Relaxed structures: Fm-3m CaF2(111) on P-3m1 SnSe2(0001)

1 cell of CaF2(111) on 1 of SnSe2(0001), with [1-10] along [11-20]; the film is strained by −0.1% and −0.1% in the plane and +0.1% along its normal. The learned potential PET-MAD placed the film on the substrate, for up to three pairs of terminations. DFT then relaxed up to 6 Å on each side of the interface, with the rest of the substrate held and the rest of the film rigid, and the same atoms of each slab alone.

The interface (6 Ca, 12 F, 8 Se and 4 Sn atoms), relaxed in r2SCAN+rVV10:
30
Lattice="3.8345 0 0 -1.9172 3.3208 0 0 0 56" pbc="T T F"
Se 1.925 1.112 7.224
Sn 0.008 0.003 8.792
Se 0.005 2.217 10.365
Se 1.917 1.107 13.398
Sn 0 0 14.974
Se 0 2.214 16.549
Se 1.917 1.107 19.619
Sn 0 0 21.194
Se 0 2.214 22.77
Se 1.922 3.291 25.842
Sn 0.003 2.185 27.41
Se 1.92 1.078 28.966
F 0.003 2.164 31.523
Ca 1.92 1.057 32.315
F 1.92 3.27 33.1
F 1.92 1.055 34.646
Ca 1.92 3.269 35.43
F 0.003 2.162 36.213
F 1.92 3.269 37.774
Ca 0.003 2.162 38.558
F 1.92 1.055 39.342
F 0.003 2.162 40.911
Ca 1.92 1.055 41.695
F 1.92 3.269 42.479
F 1.921 1.053 44.05
Ca 1.917 3.268 44.84
F 0.004 2.162 45.625
F 1.925 3.269 47.167
Ca 0.005 2.16 47.959
F 1.925 1.057 48.769

The strained slab of Fm-3m CaF2(111) alone (6 Ca and 12 F atoms), relaxed in r2SCAN+rVV10:
18
Lattice="3.8345 0 0 -1.9172 3.3208 0 0 0 30.72" pbc="T T F"
F 0.005 2.156 6.74
Ca 1.922 1.049 7.537
F 1.922 3.263 8.326
F 1.921 1.049 9.869
Ca 1.921 3.263 10.658
F 0.003 2.156 11.441
F 1.919 3.263 13.006
Ca 0.002 2.156 13.79
F 1.919 1.049 14.574
F 0.002 2.156 16.143
Ca 1.919 1.049 16.927
F 1.919 3.263 17.711
F 1.919 1.048 19.282
Ca 1.916 3.263 20.072
F 0.002 2.156 20.857
F 1.924 3.263 22.399
Ca 0.004 2.155 23.191
F 1.923 1.052 24.001
